Relaxed structures from a DFT study of Cu on Al's site at the 1/2⟨110⟩ edge dislocation in Al (Fm-3m)

They can include metastable forms and reference structures, such as a clean host or a free molecule. Learned potentials proposed many of the starting structures, and made any amorphous part.

The defect in the dipole's cell (Al743Cu), relaxed in PBEsol with the first 502 atoms held:
744
Lattice="44.2214 0 0 0.0733 27.8419 2.4589 0 0 9.8355" pbc="T T T"
Al 5.705 1.381 0.748
Al 17.616 1.38 0.744
Al 8.663 1.494 0.717
Al 11.652 1.538 0.703
Al 14.649 1.497 0.713
Al 35.269 0.74 0.849
Al 29.39 0.795 0.841
Al 38.201 0.826 0.834
Al 26.454 0.918 0.82
Al 41.128 0.952 0.814
Al 23.516 1.069 0.798
Al 44.054 1.094 0.795
Al 2.763 1.239 0.775
Al 20.571 1.227 0.774
Al 29.549 7.71 0.784
Al 26.724 7.805 0.781
Al 23.913 7.932 0.781
Al 43.688 7.966 0.775
Al 2.254 8.104 0.787
Al 21.132 8.079 0.795
Al 18.395 8.247 0.841
Al 4.997 8.258 0.827
Al 32.329 0.727 0.852
Al 7.69 8.405 0.917
Al 15.707 8.394 0.939
Al 10.361 8.413 1.019
Al 13.035 8.398 1.031
Al 7.086 3.719 1.524
Al 16.238 3.718 1.517
Al 10.112 3.793 1.476
Al 13.195 3.79 1.47
Al 33.798 3.027 1.644
Al 27.994 3.139 1.628
Al 30.898 3.052 1.641
Al 36.697 3.073 1.636
Al 39.597 3.172 1.621
Al 25.085 3.265 1.61
Al 42.499 3.298 1.605
Al 1.188 3.435 1.587
Al 22.164 3.411 1.589
Al 4.118 3.578 1.564
Al 19.221 3.568 1.561
Al 25.406 10.202 1.598
Al 22.637 10.352 1.61
Al 3.505 10.539 1.625
Al 19.889 10.521 1.634
Al 22.864 17.443 1.628
Al 20.097 17.596 1.641
Al 6.101 17.719 1.649
Al 17.312 17.719 1.646
Al 8.904 17.8 1.65
Al 11.71 17.828 1.65
Al 14.514 17.8 1.649
Al 6.241 10.697 1.658
Al 17.155 10.689 1.668
Al 8.977 10.79 1.696
Al 11.7 10.8 1.716
Al 14.421 10.78 1.704
Al 11.655 6.036 2.095
Al 8.524 6.027 2.199
Al 14.783 6.018 2.173
Al 5.454 5.922 2.335
Al 17.883 5.912 2.322
Al 32.364 5.342 2.441
Al 29.497 5.393 2.436
Al 35.23 5.352 2.439
Al 38.097 5.42 2.431
Al 26.625 5.492 2.425
Al 40.967 5.527 2.42
Al 23.745 5.62 2.411
Al 43.842 5.652 2.407
Al 2.512 5.784 2.388
Al 20.845 5.761 2.386
Al 24.095 12.63 2.425
Al 21.346 12.799 2.448
Al 24.37 19.717 2.442
Al 1.468 26.739 2.443
Al 22.008 26.727 2.445
Al 4.394 26.88 2.424
Al 19.069 26.879 2.423
Al 7.321 27.003 2.404
Al 16.133 27.007 2.401
Al 4.802 12.976 2.467
Al 18.598 12.964 2.473
Al 7.563 13.094 2.491
Al 10.326 13.146 2.512
Al 13.083 13.143 2.515
Al 15.841 13.085 2.497
Al 21.592 19.866 2.459
Al 4.633 19.992 2.464
Al 18.784 19.995 2.46
Al 7.463 20.091 2.46
Al 10.297 20.148 2.455
Al 13.13 20.15 2.454
Al 15.961 20.096 2.456
Al 27.911 26.417 2.5
Al 24.955 26.569 2.469
Al 42.76 26.595 2.463
Al 22.045 1.147 3.245
Al 1.297 1.166 3.244
Al 4.233 1.311 3.221
Al 19.095 1.305 3.219
Al 7.181 1.444 3.191
Al 16.135 1.446 3.186
Al 10.153 1.526 3.166
Al 13.155 1.528 3.164
Al 28.135 7.753 3.241
Al 25.316 7.866 3.239
Al 0.865 8.034 3.237
Al 22.517 8.003 3.244
Al 33.799 0.723 3.311
Al 30.859 0.752 3.307
Al 36.736 0.776 3.302
Al 27.922 0.852 3.29
Al 39.665 0.886 3.283
Al 24.986 0.992 3.268
Al 42.591 1.023 3.263
Al 3.632 8.179 3.261
Al 19.757 8.16 3.271
Al 6.349 8.34 3.325
Al 17.047 8.333 3.343
Al 22.78 15.08 3.26
Al 20.027 15.244 3.281
Al 6.145 15.385 3.292
Al 17.263 15.379 3.293
Al 8.927 15.467 3.3
Al 11.709 15.494 3.305
Al 14.488 15.464 3.302
Al 26.151 21.96 3.344
Al 23.22 22.108 3.301
Al 3.112 22.243 3.283
Al 20.329 22.245 3.282
Al 5.983 22.359 3.272
Al 8.851 22.444 3.263
Al 14.583 22.448 3.261
Al 17.453 22.364 3.269
Al 11.717 22.477 3.258
Al 9.027 8.428 3.433
Al 11.697 8.394 3.499
Al 14.37 8.41 3.452
Al 11.652 3.796 3.923
Al 2.65 3.506 4.036
Al 20.697 3.488 4.035
Al 17.735 3.647 4
Al 5.596 3.651 4.005
Al 8.59 3.769 3.958
Al 14.726 3.768 3.95
Al 32.348 3.03 4.102
Al 35.247 3.042 4.1
Al 29.447 3.089 4.094
Al 38.147 3.118 4.088
Al 26.541 3.199 4.078
Al 41.047 3.233 4.072
Al 23.627 3.337 4.059
Al 43.952 3.366 4.055
Al 26.798 10.138 4.054
Al 24.019 10.274 4.062
Al 21.261 10.434 4.079
Al 2.13 10.458 4.072
Al 4.874 10.62 4.099
Al 18.521 10.609 4.109
Al 15.787 10.747 4.146
Al 7.609 10.757 4.136
Al 24.239 17.359 4.075
Al 21.483 17.522 4.095
Al 4.702 17.663 4.107
Al 18.706 17.662 4.103
Al 7.502 17.765 4.108
Al 10.307 17.821 4.109
Al 13.113 17.821 4.108
Al 15.914 17.766 4.107
Al 24.828 24.307 4.126
Al 1.567 24.467 4.101
Al 21.895 24.46 4.102
Al 4.472 24.598 4.084
Al 18.979 24.6 4.082
Al 7.372 24.71 4.068
Al 16.072 24.715 4.065
Al 10.271 24.779 4.057
Al 13.17 24.782 4.056
Al 10.341 10.801 4.169
Al 13.059 10.794 4.173
Al 10.096 6.039 4.586
Al 13.213 6.032 4.57
Al 6.968 5.985 4.738
Al 16.353 5.978 4.715
Al 19.376 5.836 4.822
Al 3.973 5.853 4.828
Al 11.724 27.094 4.846
Al 33.797 5.339 4.899
Al 28.062 5.438 4.89
Al 30.931 5.361 4.898
Al 36.663 5.38 4.894
Al 39.532 5.47 4.885
Al 25.187 5.554 4.878
Al 42.403 5.588 4.873
Al 1.063 5.718 4.858
Al 22.299 5.689 4.859
Al 25.473 12.552 4.875
Al 22.72 12.714 4.894
Al 3.424 12.899 4.914
Al 19.973 12.884 4.919
Al 6.181 13.042 4.938
Al 17.221 13.032 4.944
Al 22.986 19.793 4.912
Al 20.191 19.933 4.919
Al 6.047 20.046 4.921
Al 17.374 20.05 4.917
Al 8.88 20.126 4.916
Al 14.546 20.129 4.914
Al 11.713 20.156 4.913
Al 26.432 26.49 4.943
Al 23.481 26.648 4.915
Al 44.226 26.667 4.911
Al 2.931 26.811 4.892
Al 20.538 26.804 4.893
Al 5.857 26.946 4.872
Al 17.601 26.947 4.871
Al 8.787 27.05 4.854
Al 14.664 27.054 4.852
Al 8.945 13.128 4.961
Al 14.462 13.121 4.967
Al 11.705 13.151 4.976
Al 29.393 26.355 4.975
Al 8.663 1.494 5.635
Al 11.652 1.538 5.621
Al 14.649 1.497 5.631
Al 26.454 0.919 5.738
Al 41.128 0.952 5.732
Al 23.516 1.069 5.716
Al 44.054 1.094 5.713
Al 2.763 1.239 5.692
Al 20.571 1.227 5.692
Al 5.705 1.381 5.666
Al 17.616 1.38 5.662
Al 29.549 7.71 5.702
Al 26.724 7.805 5.698
Al 23.913 7.932 5.698
Al 43.688 7.966 5.693
Al 2.254 8.104 5.704
Al 21.132 8.079 5.712
Al 4.997 8.258 5.745
Al 24.154 14.994 5.707
Al 21.405 15.164 5.73
Al 4.758 15.325 5.746
Al 18.647 15.317 5.747
Al 21.772 22.178 5.749
Al 4.548 22.304 5.736
Al 18.89 22.308 5.734
Al 7.418 22.407 5.726
Al 16.018 22.412 5.723
Al 10.284 22.468 5.719
Al 13.15 22.47 5.718
Al 32.329 0.727 5.77
Al 35.269 0.74 5.767
Al 29.39 0.795 5.759
Al 38.201 0.826 5.752
Al 18.395 8.247 5.759
Al 7.69 8.405 5.835
Al 7.536 15.433 5.756
Al 15.876 15.428 5.757
Al 10.318 15.488 5.762
Al 13.099 15.486 5.763
Al 24.678 22.036 5.776
Al 10.361 8.413 5.937
Al 13.035 8.397 5.948
Al 15.707 8.394 5.856
Al 7.086 3.719 6.442
Al 16.238 3.718 6.435
Al 10.112 3.792 6.393
Al 13.195 3.789 6.388
Al 27.994 3.139 6.546
Al 39.597 3.172 6.539
Al 25.085 3.265 6.528
Al 42.499 3.298 6.522
Al 1.188 3.435 6.505
Al 22.164 3.411 6.507
Al 4.118 3.578 6.481
Al 19.221 3.568 6.479
Al 25.406 10.202 6.516
Al 22.637 10.352 6.528
Al 3.505 10.539 6.543
Al 22.864 17.443 6.545
Al 20.435 24.532 6.55
Al 5.922 24.658 6.534
Al 17.525 24.662 6.532
Al 8.822 24.752 6.52
Al 11.72 24.79 6.514
Al 14.621 24.756 6.518
Al 33.798 3.027 6.561
Al 30.898 3.052 6.558
Al 36.697 3.073 6.554
Al 19.889 10.521 6.552
Al 6.241 10.697 6.576
Al 17.155 10.689 6.586
Al 8.977 10.79 6.614
Al 11.7 10.8 6.634
Al 14.421 10.78 6.622
Al 20.097 17.596 6.559
Al 6.101 17.719 6.567
Al 17.312 17.719 6.564
Al 8.904 17.8 6.567
Al 11.71 17.828 6.567
Al 14.514 17.8 6.566
Al 26.307 24.227 6.601
Al 23.359 24.385 6.572
Al 3.02 24.534 6.551
Al 11.655 6.036 7.013
Al 8.525 6.027 7.116
Al 14.782 6.018 7.09
Al 17.883 5.912 7.24
Al 38.097 5.42 7.349
Al 26.625 5.492 7.343
Al 40.967 5.527 7.338
Al 23.745 5.62 7.328
Al 43.842 5.652 7.325
Al 2.512 5.784 7.306
Al 20.845 5.761 7.304
Al 5.454 5.922 7.253
Al 24.095 12.63 7.343
Al 4.394 26.88 7.342
Al 19.069 26.879 7.341
Al 7.321 27.003 7.321
Al 16.133 27.007 7.319
Al 10.255 27.081 7.307
Al 13.195 27.084 7.307
Al 32.364 5.342 7.358
Al 29.497 5.393 7.354
Al 35.23 5.352 7.356
Al 21.346 12.799 7.365
Al 4.802 12.976 7.385
Al 18.598 12.964 7.391
Al 7.563 13.094 7.408
Al 10.326 13.146 7.43
Al 13.083 13.143 7.433
Al 15.841 13.085 7.415
Al 24.37 19.717 7.36
Al 21.592 19.866 7.376
Al 4.633 19.992 7.382
Al 18.784 19.995 7.377
Al 7.463 20.091 7.377
Al 10.297 20.148 7.373
Al 13.13 20.15 7.372
Al 15.961 20.096 7.374
Al 27.911 26.417 7.418
Al 24.955 26.569 7.387
Al 42.76 26.595 7.38
Al 1.468 26.739 7.361
Al 22.008 26.727 7.363
Al 4.233 1.311 8.139
Al 19.095 1.305 8.136
Al 7.181 1.444 8.108
Al 16.135 1.446 8.104
Al 10.153 1.526 8.083
Al 13.154 1.528 8.081
Al 33.799 0.723 8.229
Al 30.859 0.752 8.224
Al 36.736 0.776 8.219
Al 27.922 0.852 8.207
Al 39.665 0.886 8.2
Al 24.986 0.992 8.185
Al 42.591 1.023 8.18
Al 22.045 1.147 8.163
Al 1.297 1.166 8.161
Al 28.135 7.753 8.158
Al 25.316 7.866 8.156
Al 0.865 8.034 8.155
Al 22.518 8.003 8.161
Al 3.632 8.179 8.178
Al 19.757 8.159 8.188
Al 6.349 8.34 8.242
Al 22.78 15.08 8.178
Al 20.027 15.244 8.198
Al 6.145 15.385 8.21
Al 17.263 15.379 8.211
Al 8.927 15.467 8.218
Al 11.709 15.494 8.223
Al 14.488 15.464 8.22
Al 23.22 22.108 8.219
Al 3.112 22.243 8.201
Al 20.329 22.245 8.2
Al 5.983 22.359 8.19
Al 8.851 22.444 8.18
Al 14.583 22.448 8.178
Al 17.453 22.364 8.187
Al 11.717 22.477 8.176
Al 17.047 8.334 8.26
Al 26.151 21.96 8.262
Al 9.026 8.428 8.35
Al 11.697 8.394 8.416
Al 14.37 8.41 8.369
Al 11.652 3.796 8.841
Al 17.735 3.647 8.917
Al 5.597 3.651 8.922
Al 8.59 3.769 8.875
Al 14.726 3.768 8.867
Al 32.348 3.03 9.02
Al 35.247 3.042 9.017
Al 29.447 3.089 9.011
Al 38.147 3.118 9.005
Al 26.541 3.199 8.996
Al 41.047 3.233 8.989
Al 23.627 3.337 8.976
Al 43.952 3.366 8.972
Al 2.649 3.506 8.953
Al 20.697 3.488 8.953
Al 26.798 10.138 8.971
Al 24.019 10.274 8.979
Al 21.261 10.434 8.996
Al 2.13 10.458 8.99
Al 4.874 10.62 9.017
Al 18.522 10.609 9.026
Al 24.239 17.359 8.993
Al 21.483 17.522 9.012
Al 4.702 17.663 9.024
Al 18.706 17.662 9.021
Al 7.502 17.765 9.025
Al 10.307 17.821 9.026
Al 13.113 17.821 9.025
Al 15.914 17.766 9.024
Al 24.828 24.307 9.044
Al 1.567 24.467 9.018
Al 21.895 24.46 9.019
Al 4.472 24.598 9.001
Al 18.979 24.6 8.999
Al 7.372 24.71 8.985
Al 16.072 24.715 8.983
Al 10.271 24.779 8.975
Al 13.17 24.782 8.974
Al 15.787 10.747 9.063
Al 7.609 10.757 9.053
Al 10.341 10.801 9.086
Al 13.059 10.794 9.09
Al 10.095 6.039 9.503
Al 13.213 6.032 9.488
Al 16.352 5.978 9.631
Al 19.376 5.836 9.739
Al 3.973 5.853 9.745
Al 6.968 5.985 9.654
Al 33.797 5.339 9.816
Al 28.062 5.438 9.807
Al 30.931 5.361 9.815
Al 36.663 5.38 9.811
Al 39.532 5.47 9.802
Al 25.187 5.554 9.795
Al 42.403 5.588 9.79
Al 1.063 5.718 9.775
Al 22.299 5.689 9.777
Al 25.473 12.552 9.792
Al 22.72 12.714 9.812
Al 3.424 12.899 9.832
Al 19.973 12.884 9.837
Al 22.986 19.793 9.829
Al 20.191 19.933 9.836
Al 6.047 20.046 9.838
Al 17.374 20.05 9.834
Al 8.88 20.126 9.833
Al 14.546 20.129 9.831
Al 11.713 20.156 9.83
Al 23.481 26.648 9.833
Al 44.226 26.667 9.828
Al 2.931 26.811 9.81
Al 20.538 26.804 9.81
Al 5.857 26.946 9.79
Al 17.601 26.948 9.788
Al 8.787 27.05 9.771
Al 11.724 27.094 9.764
Al 14.664 27.054 9.77
Al 6.181 13.042 9.855
Al 17.221 13.032 9.861
Al 8.945 13.128 9.878
Al 14.462 13.122 9.884
Al 11.705 13.151 9.893
Al 29.393 26.355 9.893
Al 26.432 26.49 9.86
Al 24.154 14.994 10.624
Al 21.405 15.164 10.648
Al 7.418 22.407 10.643
Al 16.018 22.412 10.64
Al 10.284 22.468 10.636
Al 13.15 22.47 10.635
Al 4.758 15.325 10.664
Al 18.647 15.317 10.664
Al 7.536 15.433 10.673
Al 15.876 15.428 10.674
Al 10.318 15.488 10.68
Al 13.099 15.486 10.681
Al 24.677 22.036 10.693
Al 21.772 22.178 10.667
Al 4.548 22.304 10.654
Al 18.89 22.308 10.651
Al 17.525 24.662 11.449
Al 8.822 24.751 11.437
Al 11.72 24.79 11.431
Al 14.621 24.756 11.435
Al 26.307 24.227 11.519
Al 23.359 24.385 11.489
Al 3.02 24.534 11.468
Al 20.435 24.532 11.468
Al 5.922 24.658 11.452
Al 10.255 27.081 12.225
Al 13.195 27.084 12.224
Al 32.381 7.664 0.786
Al 35.215 7.672 0.784
Al 38.047 7.735 0.78
Al 40.875 7.84 0.775
Al 31.1 17.028 1.533
Al 33.855 17.002 1.525
Al 30.993 10.009 1.591
Al 33.799 9.991 1.591
Al 36.603 10.027 1.592
Al 28.194 10.084 1.593
Al 39.403 10.114 1.593
Al 42.197 10.235 1.595
Al 0.75 10.381 1.605
Cu 36.521 16.969 1.566
Al 28.355 17.11 1.567
Al 39.195 17.126 1.586
Al 25.614 17.273 1.602
Al 41.971 17.298 1.62
Al 0.519 17.454 1.638
Al 3.303 17.599 1.646
Al 35.149 19.341 2.223
Al 32.476 19.407 2.198
Al 29.796 19.41 2.29
Al 37.782 19.366 2.325
Al 32.407 12.327 2.394
Al 35.19 12.343 2.395
Al 29.628 12.379 2.399
Al 37.966 12.407 2.404
Al 26.856 12.483 2.409
Al 40.744 12.509 2.415
Al 43.509 12.66 2.427
Al 2.046 12.82 2.445
Al 27.106 19.546 2.391
Al 40.48 19.573 2.419
Al 43.241 19.728 2.458
Al 1.814 19.866 2.466
Al 30.881 26.307 2.529
Al 33.881 26.274 2.535
Al 36.864 26.332 2.519
Al 39.818 26.448 2.488
Al 30.964 7.68 3.244
Al 33.797 7.661 3.245
Al 36.631 7.697 3.241
Al 39.463 7.784 3.236
Al 42.285 7.901 3.233
Al 31.042 14.687 3.19
Al 33.793 14.656 3.189
Al 36.558 14.725 3.183
Al 28.283 14.771 3.21
Al 39.326 14.783 3.232
Al 25.528 14.911 3.235
Al 42.075 14.938 3.25
Al 0.608 15.101 3.267
Al 3.371 15.255 3.282
Al 41.549 21.975 3.322
Al 0.233 22.113 3.297
Al 38.567 21.822 3.39
Al 29.189 21.823 3.458
Al 35.453 21.761 3.54
Al 32.336 21.773 3.588
Al 32.395 9.993 4.05
Al 35.201 10.002 4.049
Al 32.457 17.012 3.979
Al 35.179 17.015 3.95
Al 29.721 17.058 4.008
Al 37.872 17.066 3.998
Al 26.982 17.186 4.044
Al 29.593 10.041 4.051
Al 38.004 10.064 4.05
Al 40.803 10.17 4.052
Al 43.587 10.307 4.058
Al 40.607 17.213 4.06
Al 43.362 17.378 4.09
Al 1.911 17.529 4.101
Al 39.925 24.173 4.144
Al 42.871 24.325 4.118
Al 30.811 24.035 4.211
Al 33.894 24.011 4.23
Al 36.942 24.048 4.19
Al 27.794 24.15 4.163
Al 31.132 19.399 4.693
Al 33.805 19.408 4.655
Al 36.468 19.39 4.741
Al 28.452 19.463 4.804
Al 39.139 19.485 4.843
Al 31.017 12.346 4.855
Al 33.798 12.324 4.856
Al 28.241 12.425 4.862
Al 36.578 12.364 4.857
Al 39.357 12.447 4.871
Al 42.128 12.582 4.88
Al 0.668 12.739 4.894
Al 25.745 19.633 4.881
Al 41.862 19.653 4.902
Al 0.416 19.799 4.923
Al 3.222 19.931 4.924
Al 41.29 26.519 4.932
Al 32.379 26.279 4.993
Al 35.377 26.291 4.989
Al 38.344 26.383 4.961
Al 32.421 14.671 5.645
Al 35.179 14.681 5.641
Al 32.381 7.663 5.704
Al 35.214 7.673 5.702
Al 38.048 7.736 5.697
Al 40.876 7.839 5.693
Al 29.662 14.721 5.659
Al 37.938 14.74 5.667
Al 26.904 14.834 5.681
Al 40.698 14.862 5.7
Al 43.452 15.019 5.718
Al 1.99 15.179 5.734
Al 1.674 22.179 5.748
Al 27.649 21.885 5.847
Al 40.075 21.905 5.805
Al 43.008 22.045 5.766
Al 37.027 21.793 5.93
Al 30.765 21.788 5.996
Al 33.888 21.771 6.053
Al 33.807 17.012 6.44
Al 30.994 10.011 6.509
Al 33.798 9.989 6.51
Al 36.603 10.027 6.509
Al 28.195 10.085 6.511
Al 39.405 10.111 6.511
Al 42.197 10.237 6.514
Al 0.75 10.382 6.523
Al 31.085 17.03 6.452
Al 36.522 17.033 6.467
Al 28.348 17.111 6.485
Al 39.246 17.136 6.513
Al 25.612 17.273 6.52
Al 41.988 17.298 6.539
Al 0.526 17.454 6.556
Al 3.305 17.599 6.564
Al 29.294 24.081 6.644
Al 38.443 24.11 6.625
Al 41.405 24.253 6.588
Al 0.111 24.397 6.567
Al 32.345 24.019 6.688
Al 35.427 24.018 6.677
Al 32.461 19.419 7.122
Al 35.13 19.388 7.148
Al 29.79 19.412 7.208
Al 32.407 12.33 7.313
Al 35.187 12.336 7.316
Al 29.628 12.38 7.317
Al 37.968 12.397 7.325
Al 26.856 12.483 7.327
Al 40.743 12.514 7.334
Al 43.51 12.661 7.346
Al 37.798 19.419 7.263
Al 27.103 19.546 7.309
Al 40.495 19.578 7.34
Al 2.046 12.819 7.363
Al 43.245 19.729 7.375
Al 1.816 19.866 7.384
Al 30.88 26.308 7.446
Al 36.864 26.329 7.436
Al 39.82 26.45 7.405
Al 33.88 26.275 7.453
Al 31.046 14.69 8.109
Al 33.805 14.669 8.107
Al 36.557 14.693 8.115
Al 28.283 14.769 8.128
Al 30.965 7.681 8.162
Al 33.797 7.662 8.163
Al 36.631 7.7 8.159
Al 39.463 7.784 8.154
Al 42.284 7.902 8.151
Al 39.311 14.797 8.152
Al 25.529 14.911 8.153
Al 42.07 14.942 8.17
Al 0.608 15.099 8.185
Al 3.372 15.255 8.2
Al 41.551 21.98 8.239
Al 0.233 22.113 8.215
Al 38.576 21.844 8.314
Al 29.188 21.825 8.375
Al 32.329 21.781 8.51
Al 35.46 21.763 8.475
Al 32.457 17.021 8.907
Al 35.176 17.011 8.946
Al 29.721 17.057 8.926
Al 29.593 10.042 8.969
Al 32.396 9.995 8.968
Al 35.201 10.003 8.969
Al 38.003 10.065 8.97
Al 40.801 10.173 8.971
Al 43.587 10.308 8.976
Al 37.864 17.071 8.991
Al 26.982 17.186 8.963
Al 40.603 17.22 8.989
Al 43.36 17.377 9.008
Al 1.911 17.529 9.02
Al 42.873 24.327 9.036
Al 30.809 24.039 9.128
Al 33.892 24.012 9.15
Al 36.944 24.05 9.112
Al 27.794 24.15 9.08
Al 39.931 24.181 9.065
Al 31.129 19.404 9.614
Al 33.801 19.422 9.574
Al 36.464 19.352 9.676
Al 28.452 19.462 9.722
Al 31.018 12.348 9.773
Al 33.799 12.329 9.773
Al 28.241 12.424 9.781
Al 36.577 12.368 9.782
Al 39.353 12.455 9.789
Al 42.127 12.585 9.798
Al 0.668 12.74 9.812
Al 39.14 19.506 9.763
Al 25.745 19.634 9.8
Al 41.861 19.656 9.821
Al 0.415 19.797 9.841
Al 3.222 19.931 9.843
Al 32.377 26.279 9.911
Al 35.377 26.294 9.907
Al 38.345 26.384 9.88
Al 41.292 26.521 9.851
Al 29.666 14.721 10.575
Al 32.433 14.674 10.563
Al 35.194 14.702 10.579
Al 26.906 14.834 10.599
Al 37.921 14.766 10.603
Al 40.686 14.865 10.618
Al 43.448 15.02 10.634
Al 1.988 15.179 10.652
Al 40.079 21.912 10.728
Al 43.007 22.047 10.683
Al 1.674 22.179 10.666
Al 27.65 21.885 10.765
Al 30.761 21.79 10.915
Al 37.031 21.772 10.852
Al 33.895 21.769 10.977
Al 38.439 24.105 11.544
Al 41.406 24.254 11.509
Al 0.111 24.397 11.486
Al 32.347 24.017 11.605
Al 35.431 24.018 11.592
Al 29.294 24.081 11.563
